Relaxed crystal structures

CdAl3Sb5 (P63/mmc), relaxed in r2SCAN+rVV10:
{"group": "P6_3/mmc", "cell": {"a": 8.229, "c": 8.295}, "sites": [["Cd", "2a", 0, 0, 0], ["Al", "6h", 0.4794, 0.9588, 0.25], ["Sb", "4f", "1/3", "2/3", 0.0372], ["Sb", "6h", 0.8526, 0.7052, 0.25]]}

CdAl3Sb5 (P2/c), relaxed in r2SCAN+rVV10:
{"group": "P2/c", "cell": {"a": 6.308, "b": 6.311, "c": 28.05, "beta": 96.45}, "sites": [["Sb", "2e", 0, 0.1323, 0.25], ["Sb", "2f", 0.5, 0.617, 0.25], ["Al", "4g", 0.7217, 0.374, 0.1949], ["Al", "4g", 0.2248, 0.8756, 0.1973], ["Sb", "4g", 0.4553, 0.1119, 0.1419], ["Sb", "4g", 0.9379, 0.6376, 0.1434], ["Cd", "4g", 0.168, 0.3769, 0.0907], ["Al", "4g", 0.6717, 0.8725, 0.0862], ["Sb", "4g", 0.8883, 0.124, 0.0319], ["Sb", "4g", 0.3939, 0.6268, 0.0323]]}

CdAl3Sb5 (P2221), relaxed in r2SCAN+rVV10:
{"group": "P222_1", "cell": {"a": 6.424, "b": 14.895, "c": 5.999}, "sites": [["Cd", "2c", 0, 0.3143, 0.25], ["Al", "2c", 0, 0.9011, 0.25], ["Al", "2d", 0.5, 0.1063, 0.25], ["Al", "2d", 0.5, 0.6933, 0.25], ["Sb", "2a", 0.7461, 0, 0], ["Sb", "4e", 0.2469, 0.2047, 0.9875], ["Sb", "4e", 0.3422, 0.4121, 0.4216]]}

CdAl3Sb5 (P3m1), relaxed in r2SCAN+rVV10:
{"group": "P3m1", "cell": {"a": 4.417, "c": 128.647}, "sites": [["Sb", "1a", 0, 0, 0], ["Al", "1b", "1/3", "2/3", 0.0066], ["Sb", "1b", "1/3", "2/3", 0.0273], ["Al", "1c", "2/3", "1/3", 0.0341], ["Sb", "1c", "2/3", "1/3", 0.0548], ["Al", "1a", 0, 0, 0.0615], ["Sb", "1a", 0, 0, 0.0822], ["Al", "1b", "1/3", "2/3", 0.0889], ["Sb", "1b", "1/3", "2/3", 0.1097], ["Al", "1c", "2/3", "1/3", 0.1164], ["Sb", "1c", "2/3", "1/3", 0.1371], ["Al", "1a", 0, 0, 0.1438], ["Sb", "1a", 0, 0, 0.1645], ["Al", "1b", "1/3", "2/3", 0.1712], ["Sb", "1b", "1/3", "2/3", 0.1919], ["Al", "1c", "2/3", "1/3", 0.1986], ["Sb", "1c", "2/3", "1/3", 0.2194], ["Al", "1a", 0, 0, 0.2261], ["Sb", "1a", 0, 0, 0.2468], ["Al", "1b", "1/3", "2/3", 0.2535], ["Sb", "1b", "1/3", "2/3", 0.2742], ["Al", "1c", "2/3", "1/3", 0.2809], ["Sb", "1c", "2/3", "1/3", 0.3017], ["Al", "1a", 0, 0, 0.3084], ["Sb", "1a", 0, 0, 0.3291], ["Al", "1b", "1/3", "2/3", 0.3358], ["Sb", "1b", "1/3", "2/3", 0.3565], ["Al", "1c", "2/3", "1/3", 0.3632], ["Sb", "1c", "2/3", "1/3", 0.384], ["Al", "1a", 0, 0, 0.3907], ["Sb", "1a", 0, 0, 0.4114], ["Al", "1b", "1/3", "2/3", 0.4181], ["Sb", "1b", "1/3", "2/3", 0.4388], ["Al", "1c", "2/3", "1/3", 0.4455], ["Sb", "1c", "2/3", "1/3", 0.4662], ["Al", "1a", 0, 0, 0.4729], ["Sb", "1a", 0, 0, 0.4937], ["Al", "1b", "1/3", "2/3", 0.5004], ["Sb", "1b", "1/3", "2/3", 0.5211], ["Al", "1c", "2/3", "1/3", 0.5278], ["Sb", "1c", "2/3", "1/3", 0.5485], ["Al", "1a", 0, 0, 0.5552], ["Sb", "1a", 0, 0, 0.576], ["Al", "1b", "1/3", "2/3", 0.5827], ["Sb", "1b", "1/3", "2/3", 0.6034], ["Al", "1c", "2/3", "1/3", 0.6101], ["Sb", "1c", "2/3", "1/3", 0.6308], ["Al", "1a", 0, 0, 0.6376], ["Sb", "1a", 0, 0, 0.6582], ["Cd", "1b", "1/3", "2/3", 0.6654], ["Sb", "1b", "1/3", "2/3", 0.6879], ["Sb", "1c", "2/3", "1/3", 0.699], ["Sb", "1a", 0, 0, 0.7162], ["Sb", "1b", "1/3", "2/3", 0.7275], ["Sb", "1c", "2/3", "1/3", 0.7446], ["Sb", "1a", 0, 0, 0.756], ["Sb", "1b", "1/3", "2/3", 0.7731], ["Sb", "1c", "2/3", "1/3", 0.7841], ["Cd", "1c", "2/3", "1/3", 0.8063], ["Sb", "1a", 0, 0, 0.8133], ["Sb", "1a", 0, 0, 0.8349], ["Cd", "1b", "1/3", "2/3", 0.8423], ["Cd", "1a", 0, 0, 0.8594], ["Sb", "1b", "1/3", "2/3", 0.8666], ["Sb", "1b", "1/3", "2/3", 0.8883], ["Cd", "1c", "2/3", "1/3", 0.8974], ["Cd", "1b", "1/3", "2/3", 0.913], ["Sb", "1c", "2/3", "1/3", 0.9206], ["Sb", "1c", "2/3", "1/3", 0.946], ["Cd", "1a", 0, 0, 0.9533], ["Cd", "1c", "2/3", "1/3", 0.9693], ["Sb", "1a", 0, 0, 0.978]]}

CdAl3Sb5 (Pna21), relaxed in r2SCAN+rVV10:
{"group": "Pna2_1", "cell": {"a": 29.645, "b": 6.156, "c": 6.157}, "sites": [["Al", "4a", -0.0003, 0.7601, 0], ["Sb", "4a", 0.0546, -0.0009, 0.2491], ["Sb", "4a", 0.0492, 0.5012, 0.7506], ["Al", "4a", 0.1036, 0.2618, -0.0087], ["Al", "4a", 0.1038, 0.7382, 0.5083], ["Sb", "4a", 0.1551, -0.0102, 0.762], ["Sb", "4a", 0.156, 0.5121, 0.2388], ["Cd", "4a", 0.2123, 0.8628, 0.1104], ["Sb", "4a", 0.2081, 0.1883, 0.4395]]}

CdAl3Sb5 (I41/a), relaxed in r2SCAN+rVV10:
{"group": "I4_1/a", "origin": 2, "cell": {"a": 8.749, "c": 58.943}, "sites": [["Cd", "16f", 0.7523, 0.1112, 0.0189], ["Sb", "16f", 0.7534, 0.436, 0.0208], ["Sb", "16f", -0.0107, 0.0074, 0.0479], ["Sb", "16f", 0.5094, 0.0073, 0.0467], ["Al", "8e", 0, 0.25, 0.0752], ["Al", "8e", 0.5, 0.25, 0.074], ["Al", "8e", 0, 0.75, 0.0723], ["Al", "8e", 0.5, 0.75, 0.0711], ["Sb", "16f", 0.2535, 0.2504, 0.1002], ["Sb", "16f", 0.2534, 0.7479, 0.0979], ["Al", "16f", 0.2528, -0.0043, 0.1248]]}

CdAl3Sb5 (P21), relaxed in r2SCAN+rVV10:
{"group": "P2_1", "cell": {"a": 6.16, "b": 6.16, "c": 59.25, "beta": 89.92}, "sites": [["Sb", "2a", 0.2402, 0.7754, -0.0005], ["Cd", "2a", 0.1063, 0.1158, 0.028], ["Sb", "2a", 0.4232, 0.4454, 0.0267], ["Cd", "2a", 0.6057, 0.6149, 0.0662], ["Sb", "2a", 0.9226, 0.9448, 0.0674], ["Sb", "2a", 0.7384, 0.2741, 0.0947], ["Sb", "2a", 0.2586, 0.7753, 0.0936], ["Cd", "2a", 0.3923, 0.1145, 0.1223], ["Sb", "2a", 0.0753, 0.4443, 0.1207], ["Cd", "2a", 0.8918, 0.6112, 0.1602], ["Sb", "2a", 0.5652, 0.9384, 0.162], ["Sb", "2a", 0.2425, 0.7385, 0.1885], ["Sb", "2a", 0.7647, 0.2608, 0.1884], ["Al", "2a", 0.0143, 0.0091, 0.2143], ["Al", "2a", 0.4942, 0.489, 0.2144], ["Sb", "2a", 0.2528, 0.25, 0.2416], ["Sb", "2a", 0.7546, 0.7483, 0.2389], ["Al", "2a", 0.5082, -0.0059, 0.2661], ["Al", "2a", -0.0017, 0.5042, 0.2663], ["Sb", "2a", 0.2534, 0.7493, 0.2922], ["Sb", "2a", 0.7526, 0.2487, 0.2922], ["Al", "2a", 0.0042, 0.0005, 0.3182], ["Al", "2a", 0.5011, 0.4974, 0.3182], ["Sb", "2a", 0.2521, 0.2491, 0.3444], ["Sb", "2a", 0.7524, 0.7489, 0.3439], ["Al", "2a", 0.5026, -0.0018, 0.3701], ["Al", "2a", 0.0011, 0.4997, 0.3701], ["Sb", "2a", 0.2516, 0.749, 0.3961], ["Sb", "2a", 0.7514, 0.2489, 0.3961], ["Al", "2a", 0.0014, -0.0008, 0.4221], ["Al", "2a", 0.5009, 0.4987, 0.4221], ["Sb", "2a", 0.2507, 0.2489, 0.4481], ["Sb", "2a", 0.7508, 0.7489, 0.448], ["Al", "2a", 0.5005, -0.0012, 0.474], ["Al", "2a", 0.0002, 0.4991, 0.474], ["Sb", "2a", 0.25, 0.7489, 0.5]]}

CdAl3Sb5 (C2), relaxed in r2SCAN+rVV10:
{"group": "C2", "cell": {"a": 13.972, "b": 6.278, "c": 13.284, "beta": 108.15}, "sites": [["Sb", "2a", 0, 0, 0], ["Cd", "4c", 0.1739, 0.505, 0.2349], ["Al", "4c", 0.3362, 0.0031, 0.4496], ["Al", "4c", 0.501, 0.5135, 0.6618], ["Al", "4c", 0.6669, -0.0066, 0.8869], ["Sb", "4c", 0.1747, 0.2593, 0.0572], ["Sb", "4c", 0.341, 0.7718, 0.2835], ["Sb", "2b", 0, 0.7534, 0.5], ["Sb", "4c", 0.0047, 0.7469, 0.8243], ["Sb", "4c", 0.8316, 0.2348, 0.6026]]}

CdAl3Sb5 (P-4), relaxed in r2SCAN+rVV10:
{"group": "P-4", "cell": {"a": 8.759, "c": 14.957}, "sites": [["Cd", "4h", 0.8471, 0.7432, 0.0856], ["Sb", "4h", 0.1743, 0.7614, 0.0888], ["Sb", "4h", 0.2417, 1.0127, 0.1981], ["Sb", "4h", 0.245, 0.5009, 0.1899], ["Al", "2e", 0, 0, 0.3055], ["Al", "2g", 0, 0.5, 0.297], ["Al", "2g", 0, 0.5, 0.7075], ["Al", "2f", 0.5, 0.5, 0.2879], ["Sb", "4h", 0.0009, 0.2549, 0.4023], ["Sb", "4h", 0.4959, 0.2536, 0.3932], ["Al", "4h", 0.2529, 0.2549, 0.5018]]}

CdAl3Sb5 (P1), relaxed in r2SCAN+rVV10:
{"group": "P1", "cell": {"a": 6.983, "b": 6.834, "c": 6.613, "alpha": 105.63, "beta": 63.02, "gamma": 74.98}, "sites": [["Cd", "1a", 0.37, 0.19, 0.02], ["Al", "1a", 0.1861, 0.7622, 0.5523], ["Al", "1a", 0.7667, 0.1634, 0.3731], ["Al", "1a", 0.8536, 0.5207, 0.9368], ["Sb", "1a", 0.2245, 0.8681, 0.1649], ["Sb", "1a", 0.3012, 0.4897, 0.7775], ["Sb", "1a", 0.601, 0.8248, 0.4267], ["Sb", "1a", 0.8071, 0.1509, 0.9482], ["Sb", "1a", 0.908, 0.5315, 0.5048]]}

CdSb2 (Pna21), no spin, relaxed in r2SCAN+rVV10:
{"group": "Pna2_1", "cell": {"a": 11.145, "b": 6.183, "c": 6.151}, "sites": [["Cd", "4a", 0.1483, 0.107, 0.116], ["Sb", "4a", 0.142, 0.4234, 0.4459], ["Sb", "4a", -0.0034, 0.2406, 0.7757]]}

CdAl3Sb5 (P21), relaxed in r2SCAN:
{"group": "P2_1", "cell": {"a": 6.181, "b": 6.188, "c": 59.528, "beta": 90.04}, "sites": [["Sb", "2a", 0.2416, 0.7754, -0.0006], ["Cd", "2a", 0.105, 0.1153, 0.028], ["Sb", "2a", 0.4234, 0.4455, 0.0267], ["Cd", "2a", 0.6097, 0.6111, 0.0664], ["Sb", "2a", 0.9398, 0.9297, 0.0677], ["Sb", "2a", 0.2695, 0.7473, 0.0951], ["Sb", "2a", 0.7701, 0.265, 0.0938], ["Cd", "2a", 0.1092, 0.4013, 0.1226], ["Sb", "2a", 0.4401, 0.0828, 0.1211], ["Cd", "2a", 0.607, 0.9002, 0.1608], ["Sb", "2a", 0.9353, 0.5715, 0.1627], ["Sb", "2a", 0.7382, 0.2488, 0.1891], ["Sb", "2a", 0.2586, 0.7693, 0.1891], ["Al", "2a", 0.0078, 0.0195, 0.215], ["Al", "2a", 0.4885, 0.5003, 0.215], ["Sb", "2a", 0.2492, 0.2591, 0.2421], ["Sb", "2a", 0.7471, 0.7611, 0.2396], ["Al", "2a", 0.9939, 0.5145, 0.2666], ["Al", "2a", 0.5029, 0.0056, 0.2668], ["Sb", "2a", 0.7489, 0.2605, 0.2927], ["Sb", "2a", 0.2481, 0.7598, 0.2926], ["Al", "2a", 0.0001, 0.0115, 0.3186], ["Al", "2a", 0.4973, 0.5088, 0.3186], ["Sb", "2a", 0.249, 0.26, 0.3447], ["Sb", "2a", 0.7487, 0.7602, 0.3443], ["Al", "2a", 0.4997, 0.0095, 0.3704], ["Al", "2a", -0.0016, 0.5107, 0.3704], ["Sb", "2a", 0.2492, 0.7601, 0.3963], ["Sb", "2a", 0.7493, 0.2602, 0.3963], ["Al", "2a", -0.0004, 0.0103, 0.4222], ["Al", "2a", 0.4992, 0.5099, 0.4222], ["Sb", "2a", 0.2496, 0.2601, 0.4482], ["Sb", "2a", 0.7496, 0.7601, 0.4481], ["Al", "2a", 0.4999, 0.01, 0.4741], ["Al", "2a", -0.0003, 0.5102, 0.4741], ["Sb", "2a", 0.25, 0.7601, 0.5]]}

CdAl3Sb5 (P21), relaxed in r2SCAN+rVV10:
{"group": "P2_1", "cell": {"a": 6.153, "b": 6.16, "c": 29.615, "beta": 89.98}, "sites": [["Cd", "2a", 0.1103, 0, 0.34], ["Cd", "2a", 0.3888, 0.9999, 0.7357], ["Al", "2a", 0.0065, 0.3821, 0.9478], ["Al", "2a", 0.0106, 0.3778, 0.1557], ["Al", "2a", 0.0146, 0.9066, 0.5519], ["Al", "2a", 0.4838, 0.3758, 0.5514], ["Al", "2a", 0.4889, 0.8995, 0.1558], ["Al", "2a", 0.4934, 0.8952, 0.9482], ["Sb", "2a", 0.0618, 0.3272, 0.7397], ["Sb", "2a", 0.2379, 0.6315, 0.6034], ["Sb", "2a", 0.2423, 0.6526, 0.3965], ["Sb", "2a", 0.2481, 0.1403, 0.4944], ["Sb", "2a", 0.2494, 0.6385, 0], ["Sb", "2a", 0.251, 0.138, 0.8929], ["Sb", "2a", 0.2508, 0.1394, 0.1008], ["Sb", "2a", 0.2606, 0.6507, 0.7923], ["Sb", "2a", 0.2617, 0.6282, 0.2076], ["Sb", "2a", 0.4368, 0.3269, 0.3438]]}
